Relaxed crystal structures

Sr3FeSbO7 (I4mm), relaxed in r2SCAN+U:
{"group": "I4mm", "cell": {"a": 3.942, "c": 21.158}, "sites": [["Sr", "2a", 0, 0, 0], ["Sr", "2a", 0, 0, 0.1647], ["Sr", "2a", 0, 0, 0.3718], ["Fe", "2a", 0, 0, 0.5752], ["Sb", "2a", 0, 0, 0.7806], ["O", "2a", 0, 0, 0.4826], ["O", "2a", 0, 0, 0.6906], ["O", "2a", 0, 0, 0.8749], ["O", "4b", 0, 0.5, 0.085], ["O", "4b", 0, 0.5, 0.2859]]}

K2CoFe2O6 (C222), relaxed in r2SCAN+U:
{"group": "C222", "cell": {"a": 5.994, "b": 9.393, "c": 6.701}, "sites": [["K", "4k", 0.25, 0.25, 0.8183], ["Fe", "4k", 0.25, 0.25, 0.3441], ["Co", "2b", 0, 0.5, 0], ["O", "4h", 0, 0.2178, 0.5], ["O", "8l", 0.3318, 0.1088, 0.1586]]}

Co2Fe2O7 (C2), relaxed in r2SCAN+U:
{"group": "C2", "cell": {"a": 4.898, "b": 8.457, "c": 7.046, "beta": 91.65}, "sites": [["Co", "4c", 0.0103, 0, 0.2556], ["Fe", "2a", 0, 0.3326, 0], ["Fe", "2a", 0, 0.6671, 0], ["O", "2b", 0, 0.0209, 0.5], ["O", "4c", 0.1453, 0.4959, 0.8512], ["O", "4c", 0.167, 0.1804, 0.8522], ["O", "4c", 0.1766, 0.8271, 0.8473]]}
